Relaxed structures: PtPd2Al

In PtPd2Al, one Pt atom in 8 was replaced by Mn, Ga or Ag. All runs used one cell of 32 atoms, in which the atoms and the lattice relaxed.

PtPd2Al (I4/mcm), relaxed in PBEsol:
{"group": "I4/mcm", "cell": {"a": 5.369, "c": 7.954}, "sites": [["Al", "4b", 0, 0.5, 0.25], ["Pd", "8h", 0.2051, 0.2949, 0.5], ["Pt", "4a", 0, 0, 0.25]]}

PtPd2Al (I4/mcm), relaxed in r2SCAN+rVV10:
{"group": "I4/mcm", "cell": {"a": 5.367, "c": 8.002}, "sites": [["Al", "4b", 0, 0.5, 0.25], ["Pd", "8h", 0.2016, 0.2984, 0.5], ["Pt", "4a", 0, 0, 0.25]]}

PtPd2Al (I4/mcm), relaxed in HSE06:
{"group": "I4/mcm", "cell": {"a": 5.392, "c": 7.987}, "sites": [["Al", "4b", 0, 0.5, 0.25], ["Pd", "8h", 0.2003, 0.2997, 0.5], ["Pt", "4a", 0, 0, 0.25]]}

Mn substituting for Pt in PtPd2Al (I4/mcm), 1 in 8, spin-polarized, relaxed in r2SCAN:
{"group": "I422", "cell": {"a": 7.665, "c": 15.911}, "sites": [["Al", "8g", 0.2385, 0.2385, 0], ["Al", "8j", 0.2484, 0.2516, 0.25], ["Mn", "2b", 0, 0, 0.5], ["Pd", "16k", 0.0454, 0.2506, 0.8733], ["Pd", "16k", 0.0485, 0.2477, 0.3792], ["Pt", "2a", 0, 0, 0], ["Pt", "4c", 0, 0.5, 0], ["Pt", "4d", 0, 0.5, 0.25], ["Pt", "4e", 0, 0, 0.2529]]}

Mn substituting for Pt in PtPd2Al (I4/mcm), 1 in 8, spin-polarized, relaxed in PBEsol:
{"group": "I422", "cell": {"a": 7.645, "c": 15.706}, "sites": [["Al", "8g", 0.2407, 0.2407, 0], ["Al", "8j", 0.2486, 0.2514, 0.25], ["Mn", "2b", 0, 0, 0.5], ["Pd", "16k", 0.0394, 0.2505, 0.8737], ["Pd", "16k", 0.0415, 0.2475, 0.3791], ["Pt", "2a", 0, 0, 0], ["Pt", "4c", 0, 0.5, 0], ["Pt", "4d", 0, 0.5, 0.25], ["Pt", "4e", 0, 0, 0.2524]]}

Mn substituting for Pt in PtPd2Al (I4/mcm), 1 in 8, spin-polarized, relaxed in r2SCAN+rVV10:
{"group": "I422", "cell": {"a": 7.639, "c": 15.847}, "sites": [["Al", "8g", 0.2389, 0.2389, 0], ["Al", "8j", 0.2485, 0.2515, 0.25], ["Mn", "2b", 0, 0, 0.5], ["Pd", "16k", 0.0445, 0.2506, 0.8734], ["Pd", "16k", 0.0475, 0.2477, 0.3791], ["Pt", "2a", 0, 0, 0], ["Pt", "4c", 0, 0.5, 0], ["Pt", "4d", 0, 0.5, 0.25], ["Pt", "4e", 0, 0, 0.2528]]}

Ga substituting for Pt in PtPd2Al (I4/mcm), 1 in 8, relaxed in r2SCAN:
{"group": "I422", "cell": {"a": 7.694, "c": 15.761}, "sites": [["Al", "8g", 0.2366, 0.2366, 0], ["Al", "8j", 0.2477, 0.2523, 0.25], ["Ga", "2b", 0, 0, 0.5], ["Pd", "16k", 0.0427, 0.2511, 0.8731], ["Pd", "16k", 0.0466, 0.246, 0.3805], ["Pt", "2a", 0, 0, 0], ["Pt", "4c", 0, 0.5, 0], ["Pt", "4d", 0, 0.5, 0.25], ["Pt", "4e", 0, 0, 0.2529]]}

Ga substituting for Pt in PtPd2Al (I4/mcm), 1 in 8, relaxed in PBEsol:
{"group": "I422", "cell": {"a": 7.677, "c": 15.574}, "sites": [["Al", "8g", 0.2376, 0.2376, 0], ["Al", "8j", 0.2483, 0.2517, 0.25], ["Ga", "2b", 0, 0, 0.5], ["Pd", "16k", 0.0367, 0.2511, 0.8734], ["Pd", "16k", 0.0402, 0.2464, 0.38], ["Pt", "2a", 0, 0, 0], ["Pt", "4c", 0, 0.5, 0], ["Pt", "4d", 0, 0.5, 0.25], ["Pt", "4e", 0, 0, 0.2526]]}

Ga substituting for Pt in PtPd2Al (I4/mcm), 1 in 8, relaxed in r2SCAN+rVV10:
{"group": "I422", "cell": {"a": 7.668, "c": 15.701}, "sites": [["Al", "8g", 0.2371, 0.2371, 0], ["Al", "8j", 0.2479, 0.2521, 0.25], ["Ga", "2b", 0, 0, 0.5], ["Pd", "16k", 0.0418, 0.2511, 0.8732], ["Pd", "16k", 0.0455, 0.2461, 0.3804], ["Pt", "2a", 0, 0, 0], ["Pt", "4c", 0, 0.5, 0], ["Pt", "4d", 0, 0.5, 0.25], ["Pt", "4e", 0, 0, 0.2528]]}

Ag substituting for Pt in PtPd2Al (I4/mcm), 1 in 8, relaxed in r2SCAN:
{"group": "I422", "cell": {"a": 7.644, "c": 16.042}, "sites": [["Ag", "2b", 0, 0, 0.5], ["Al", "8g", 0.2419, 0.2419, 0], ["Al", "8j", 0.2497, 0.2503, 0.25], ["Pd", "16k", 0.0484, 0.2504, 0.8741], ["Pd", "16k", 0.0515, 0.2499, 0.3759], ["Pt", "2a", 0, 0, 0], ["Pt", "4c", 0, 0.5, 0], ["Pt", "4d", 0, 0.5, 0.25], ["Pt", "4e", 0, 0, 0.2514]]}

Ag substituting for Pt in PtPd2Al (I4/mcm), 1 in 8, relaxed in PBEsol:
{"group": "I422", "cell": {"a": 7.619, "c": 15.876}, "sites": [["Ag", "2b", 0, 0, 0.5], ["Al", "8g", 0.2434, 0.2434, 0], ["Al", "8j", 0.2499, 0.2501, 0.25], ["Pd", "16k", 0.044, 0.2503, 0.8744], ["Pd", "16k", 0.0466, 0.2499, 0.3756], ["Pt", "2a", 0, 0, 0], ["Pt", "4c", 0, 0.5, 0], ["Pt", "4d", 0, 0.5, 0.25], ["Pt", "4e", 0, 0, 0.251]]}

Ag substituting for Pt in PtPd2Al (I4/mcm), 1 in 8, relaxed in r2SCAN+rVV10:
{"group": "I422", "cell": {"a": 7.617, "c": 15.979}, "sites": [["Ag", "2b", 0, 0, 0.5], ["Al", "8g", 0.2423, 0.2423, 0], ["Al", "8j", 0.2497, 0.2503, 0.25], ["Pd", "16k", 0.0476, 0.2504, 0.8742], ["Pd", "16k", 0.0505, 0.2498, 0.3759], ["Pt", "2a", 0, 0, 0], ["Pt", "4c", 0, 0.5, 0], ["Pt", "4d", 0, 0.5, 0.25], ["Pt", "4e", 0, 0, 0.2513]]}

Ag substituting for Pt in PtPd2Al (I4/mcm), 1 in 8, relaxed in HSE06:
{"group": "I422", "cell": {"a": 7.65, "c": 15.989}, "sites": [["Ag", "2b", 0, 0, 0.5], ["Al", "8g", 0.2412, 0.2412, 0], ["Al", "8j", 0.2499, 0.2501, 0.25], ["Pd", "16k", 0.0495, 0.2505, 0.8742], ["Pd", "16k", 0.053, 0.25, 0.376], ["Pt", "2a", 0, 0, 0], ["Pt", "4c", 0, 0.5, 0], ["Pt", "4d", 0, 0.5, 0.25], ["Pt", "4e", 0, 0, 0.2513]]}
